Relaxed surfaces of Ag2Sn2Te3 (R-3m)

Miller indices refer to the conventional cell with roughly a = 4.5 Å, c = 34.0 Å. A slab's termination, or an adsorbate's site, needn't be the most stable one. Unless it was free, the lattice is the bulk crystal's, which may come from another functional.

A (01-15) slab (8 Ag, 8 Sn and 12 Te atoms), relaxed in r2SCAN+rVV10 with the first 14 atoms held:
28
Lattice="4.5182 0 0 2.2591 13.0166 0 0 0 26.4688" pbc="T T F"
Ag 2.259 2.24 10.586
Te 4.518 0.485 11.078
Sn 4.518 11.297 11.308
Te 2.259 9.096 11.541
Sn 4.518 6.895 11.774
Te 2.259 4.69 12.005
Ag 4.518 2.935 12.496
Ag 4.518 0.279 13.973
Te 4.518 11.542 14.464
Sn 2.259 9.336 14.695
Te 4.518 7.136 14.928
Sn 2.259 4.935 15.161
Te 4.518 2.73 15.391
Ag 2.259 0.975 15.882
Te 2.261 2.487 7.658
Sn 4.524 0.287 8.057
Te 4.519 11.078 8.249
Sn 2.265 8.93 8.566
Te 4.517 6.665 8.695
Ag 4.519 3.478 9.059
Ag 2.259 5.088 9.101
Ag 4.518 11.144 17.368
Ag 2.258 12.753 17.409
Te 2.261 9.567 17.774
Sn 4.512 7.301 17.903
Te 2.258 5.154 18.219
Sn 4.512 2.928 18.411
Te 2.257 0.728 18.811

A (01-18) slab (16 Ag, 16 Sn and 24 Te atoms), relaxed in r2SCAN+rVV10 with the first 16 atoms held:
56
Lattice="9.0363 0 0 0 15.355 0 0 0 25.8826" pbc="T T F"
Te 0 3.801 10.848
Te 4.518 3.801 10.848
Te 2.259 7.698 12.68
Te 6.777 7.698 12.68
Ag 0 5.878 12.772
Ag 4.518 5.878 12.772
Sn 0 9.9 12.941
Sn 4.518 9.9 12.941
Te 2.259 12.098 13.199
Te 6.777 12.098 13.199
Sn 0 14.296 13.457
Sn 4.518 14.296 13.457
Ag 0 2.962 13.627
Ag 4.518 2.962 13.627
Te 2.259 1.142 13.719
Te 6.777 1.142 13.719
Sn 0 0.09 7.356
Te 2.223 1.967 7.513
Te 6.813 1.967 7.513
Sn 0 3.977 7.825
Sn 4.518 4.575 7.948
Te 2.182 6.592 7.92
Te 6.854 6.592 7.92
Ag 4.518 7.405 9.17
Ag 0 7.012 9.748
Te 0 10.4 9.816
Te 4.518 10.364 9.782
Ag 2.205 8.733 9.906
Ag 6.831 8.733 9.906
Sn 2.316 12.498 10.187
Sn 6.72 12.498 10.187
Te 0 14.738 10.283
Te 4.518 14.716 10.326
Sn 2.285 1.503 10.478
Sn 6.752 1.503 10.478
Ag 2.312 5.605 10.634
Ag 6.725 5.605 10.634
Te 0 5.072 15.491
Te 4.518 5.073 15.493
Ag 2.346 3.289 15.741
Ag 6.69 3.289 15.741
Sn 2.194 7.49 15.686
Sn 6.843 7.49 15.686
Te 0 9.519 16.004
Te 4.518 9.507 16.001
Sn 2.35 11.844 16.228
Sn 6.686 11.844 16.228
Ag 1.881 0.543 16.454
Ag 7.156 0.543 16.454
Te 0 13.837 16.505
Te 4.518 13.918 16.528
Ag 4.518 1.43 16.993
Ag 0 2.875 17.326
Sn 4.518 4.165 18.403
Te 2.327 2.2 18.662
Te 6.71 2.2 18.662

A (01-12) slab (16 Ag, 16 Sn and 24 Te atoms), relaxed in r2SCAN+rVV10 with the first 24 atoms held:
56
Lattice="9.0363 0 0 0 11.5632 0 0 0 29.6479" pbc="T T F"
Te 0 5.721 11.878
Te 4.518 5.721 11.878
Te 2.259 1.429 12.223
Te 6.777 1.429 12.223
Ag 2.259 4.187 12.862
Ag 6.777 4.187 12.862
Sn 0 10.951 13.089
Sn 4.518 10.951 13.089
Te 2.259 8.915 13.957
Te 6.777 8.915 13.957
Sn 0 6.879 14.824
Sn 4.518 6.879 14.824
Ag 2.259 2.08 15.051
Ag 6.777 2.08 15.051
Te 2.259 4.838 15.69
Te 6.777 4.838 15.69
Te 0 0.546 16.035
Te 4.518 0.546 16.035
Ag 0 3.304 16.674
Ag 4.518 3.304 16.674
Sn 2.259 10.069 16.901
Sn 6.777 10.069 16.901
Te 0 8.032 17.769
Te 4.518 8.032 17.769
Sn 0 8.359 7.502
Te 2.41 6.694 7.988
Te 6.626 6.694 7.988
Te 0 2.179 8.17
Te 4.518 2.402 8.247
Ag 2.088 3.897 8.646
Ag 6.949 3.897 8.646
Ag 0 5.706 8.976
Ag 4.518 5.124 9.172
Sn 2.318 0.422 9.409
Sn 6.718 0.422 9.409
Te 0 9.795 10.113
Te 4.518 9.86 10.211
Ag 0 3.119 10.828
Sn 2.336 7.787 10.9
Sn 6.7 7.787 10.9
Ag 4.518 2.923 11.081
Ag 2.198 2.528 18.377
Ag 6.838 2.528 18.377
Ag 4.518 1.033 18.819
Sn 2.194 5.95 18.812
Sn 6.843 5.95 18.812
Ag 0 0.927 18.965
Te 0 3.902 19.619
Te 4.518 3.902 19.562
Te 2.305 11.266 19.863
Te 6.732 11.266 19.863
Sn 0 9.379 20.422
Sn 4.518 8.948 20.63
Te 2.301 7.092 21.581
Te 6.735 7.092 21.581
Sn 4.518 5.315 22.231

A (10-11) slab (8 Ag, 8 Sn and 12 Te atoms), relaxed in r2SCAN+rVV10:
28
Lattice="4.5182 0 0 -2.2591 11.3404 0 0 0 29.0632" pbc="T T F"
Sn 2.259 1.638 7.512
Te 0 7.566 7.551
Te 0 0.055 8.64
Ag 0 5.204 8.968
Ag 2.259 6.999 9.078
Te 2.259 3.687 9.623
Sn 0 9.282 9.896
Sn 0 1.931 11.122
Te 2.259 8.07 11.722
Ag 2.259 5.307 12.073
Te 2.259 0.402 12.567
Ag 0 6.98 13.19
Te 0 4.141 13.472
Sn 2.259 10.247 14.213
Sn 2.259 2.443 14.85
Te 0 8.55 15.591
Ag 0 5.71 15.874
Te 0 0.948 16.496
Ag 2.259 7.383 16.99
Te 2.259 4.62 17.341
Sn 0 10.759 17.942
Sn 0 3.408 19.167
Te 2.259 9.004 19.44
Ag 2.259 5.692 19.986
Ag 0 7.486 20.096
Te 2.259 1.295 20.423
Te 0 5.124 21.512
Sn 2.259 11.052 21.552

A (0 1 -1 11) slab (20 Ag, 20 Sn and 30 Te atoms), relaxed in r2SCAN+rVV10 with the first 26 atoms held:
70
Lattice="9.0363 0 0 2.2591 18.2412 0 0 0 26.4822" pbc="T T F"
Te 4.518 18.017 11.432
Te 9.036 18.017 11.432
Sn 4.518 1.906 12.033
Sn 9.036 1.906 12.033
Ag 4.518 8.865 12.448
Ag 9.036 8.865 12.448
Te 2.259 4.039 12.638
Te 6.777 4.039 12.638
Te 2.259 10.677 12.643
Te 6.777 10.677 12.643
Ag 4.518 5.851 12.833
Ag 9.036 5.851 12.833
Sn 4.518 12.81 13.248
Sn 9.036 12.81 13.248
Te 2.259 14.94 13.849
Te 6.777 14.94 13.849
Sn 4.518 17.07 14.449
Sn 9.036 17.07 14.449
Ag 2.259 5.788 14.864
Ag 6.777 5.788 14.864
Te 4.518 0.962 15.054
Te 9.036 0.962 15.054
Te 4.518 7.599 15.059
Te 9.036 7.599 15.059
Ag 2.259 2.773 15.249
Ag 6.777 2.773 15.249
Sn 9.024 8.419 7.539
Te 2.348 10.231 7.596
Te 6.681 10.254 7.603
Te 2.268 16.89 7.581
Te 6.77 16.935 7.559
Ag 4.547 15.484 8.239
Ag 9.006 15.485 8.201
Sn 2.18 0.695 8.571
Sn 6.839 0.682 8.601
Ag 9.04 11.252 8.592
Te 4.51 2.819 9.096
Te 9.041 2.844 9.117
Ag 4.514 9.972 9.411
Sn 2.351 4.844 9.77
Sn 6.669 4.848 9.767
Ag 2.354 11.836 10.02
Ag 6.686 11.828 10.029
Te 4.519 13.611 10.217
Te 9.039 13.616 10.169
Te 4.518 7.099 10.265
Te 9.032 7.067 10.277
Ag 6.948 8.943 10.274
Ag 2.069 8.955 10.265
Sn 2.264 15.815 10.525
Sn 6.774 15.886 10.471
Sn 2.226 9.825 15.738
Sn 6.81 9.825 15.741
Te 4.517 11.864 16.222
Te 9.037 11.89 16.181
Ag 4.517 3.329 16.669
Sn 6.855 14.146 16.747
Ag 9.037 3.265 16.76
Sn 2.181 14.143 16.752
Ag 2.593 17.381 17.041
Ag 6.45 17.376 17.044
Te 9.04 16.241 17.432
Te 2.26 4.564 17.572
Te 6.777 4.563 17.568
Sn 9.041 6.667 17.84
Sn 4.518 6.989 17.987
Te 4.518 15.84 18.081
Te 2.28 8.939 18.632
Te 6.755 8.941 18.633
Sn 4.518 10.784 18.998
